Relaxed structures: Fm-3m PbF2(111) on P-3m1 Ge2Sb2Te5(0001)

1 cell of PbF2(111) on 1 of Ge2Sb2Te5(0001), with [1-10] along [11-20]; the film is strained by +1.8% and +1.8% in the plane and −1.9% along its normal. The learned potential PET-MAD placed the film on the substrate, for up to three pairs of terminations. DFT then relaxed up to 6 Å on each side of the interface, with the rest of the substrate held and the rest of the film rigid, and the same atoms of each slab alone.

The interface (12 F, 4 Ge, 6 Pb, 4 Sb and 10 Te atoms), relaxed in r2SCAN+rVV10:
36
Lattice="4.2433 0 0 -2.1216 3.6748 0 0 0 67.2" pbc="T T F"
Te 2.125 1.227 7.593
Sb 0.006 0.004 9.299
Te 0.002 2.452 11.314
Ge 2.122 1.225 12.974
Te 0 0 14.693
Ge 0 2.45 16.412
Te 2.122 1.225 18.071
Sb 0 0 20.1
Te 0 2.45 21.803
Te 2.122 1.225 24.913
Sb 0 0 26.616
Te 0 2.45 28.645
Ge 2.122 1.225 30.305
Te 0 0 32.023
Ge 0 2.45 33.742
Te 2.139 1.215 35.429
Sb 4.224 0.01 37.447
Te 0.014 2.441 39.159
F 2.113 1.229 41.805
Pb 4.23 0.003 42.349
F -0.009 2.455 43.218
F 4.229 0.005 44.757
Pb -0.015 2.455 45.642
F 2.107 1.23 46.456
F -0.015 2.455 48.181
Pb 2.107 1.23 48.988
F 4.229 0.005 49.795
F 2.107 1.23 51.52
Pb 4.228 0.005 52.327
F -0.015 2.455 53.134
F 4.228 0.005 54.859
Pb -0.016 2.46 55.69
F 2.116 1.234 56.592
F -0.008 2.461 58.116
Pb 2.103 1.236 59.009
F -0.008 0.014 59.571

The strained slab of Fm-3m PbF2(111) alone (12 F and 6 Pb atoms), relaxed in r2SCAN+rVV10:
18
Lattice="4.2433 0 0 -2.1216 3.6748 0 0 0 32" pbc="T T F"
F 2.108 1.233 7.138
Pb 4.224 0.005 7.684
F -0.013 2.457 8.555
F 4.227 0.007 10.08
Pb -0.017 2.457 10.977
F 2.105 1.232 11.794
F -0.016 2.456 13.519
Pb 2.105 1.232 14.326
F 4.227 0.007 15.133
F 2.105 1.231 16.858
Pb 4.227 0.007 17.665
F -0.016 2.457 18.472
F 4.227 0.006 20.197
Pb -0.017 2.461 21.028
F 2.114 1.236 21.93
F -0.01 2.463 23.454
Pb 2.102 1.237 24.347
F 4.234 0.016 24.909
